Monoclinic Pt6Zn2Pb3Sb from first principles

Pt6Zn2Pb3Sb was derived from Pt3BiSb2 (Cmcm; itself a constructed crystal) by replacing Bi by Zn, then replacing 75% of the Sb by Pb in an ordered pattern.

The geometry is from r2SCAN (500 eV cutoff) under symmetry constraints. Values from the hybrid HSE06, PBEsol and the machine-learned potential SevenNet-l3i5 follow a separate relaxation.

Computing times, on virtual CPUs of a shared AMD EPYC server
Method | k-points | One run
r2SCAN | 6×6×6 | 3.1 min on 2 CPUs
PBEsol | 6×6×6 | 3.7 min on 1 CPU
HSE06 | 6×6×6 | 2.1 min on 12 CPUs
SevenNet-l3i5 | n/a | under 1 s on 1 CPU
One run is the wall time to compute the 12-atom cell from scratch, at fixed geometry with those k-points, plus any analysis of its bands, orbitals and charges, which differs between methods.

HSE06 tends to make a metal's bands too wide and its moments too large, so a GGA is often nearer to measurement. The density of states is a broadened average over interpolated bands, and can be 20% or more from the value at the Fermi level itself.

The crystal is monoclinic (Pm). Its primitive cell in extended XYZ format, in Å:
12
Lattice="5.9609 -3.6099 0 5.9709 3.6226 0 0 0 5.5395" pbc="T T T"
Pb 2.003 -1.17 1.385
Pb 2.055 1.211 4.155
Pb 3.911 2.325 1.385
Sb 9.875 1.222 4.155
Pt 5.875 -3.553 5.534
Pt 5.875 -3.553 2.775
Pt 4.245 -0.1 5.529
Pt 7.768 0.059 5.525
Pt 7.768 0.059 2.784
Pt 4.245 -0.1 2.78
Zn 6.052 -1.323 1.385
Zn 5.947 1.377 4.155

At 0 K, PBEsol finds no imaginary vibration at the zone centre.

Property | r2SCAN | HSE06 | PBEsol | SevenNet-l3i5
Formation energy (eV/atom) | −0.371 | −0.444 | −0.282 | −0.316
Volume per atom (Å³) | 19.92 | 19.88 | 19.49 | 20.54
Bulk modulus (GPa) | 116 | n/a | 120 | 97
Density of states within 0.4 eV of E_F (states/eV per atom) | 0.35 | 0.30 | 0.37 | n/a
Shear modulus (GPa) | 38 | n/a | 35 | 25
Debye temperature from elasticity (K) | 201 | n/a | 195 | 165

It has no band gap in r2SCAN. It has none in HSE06 either.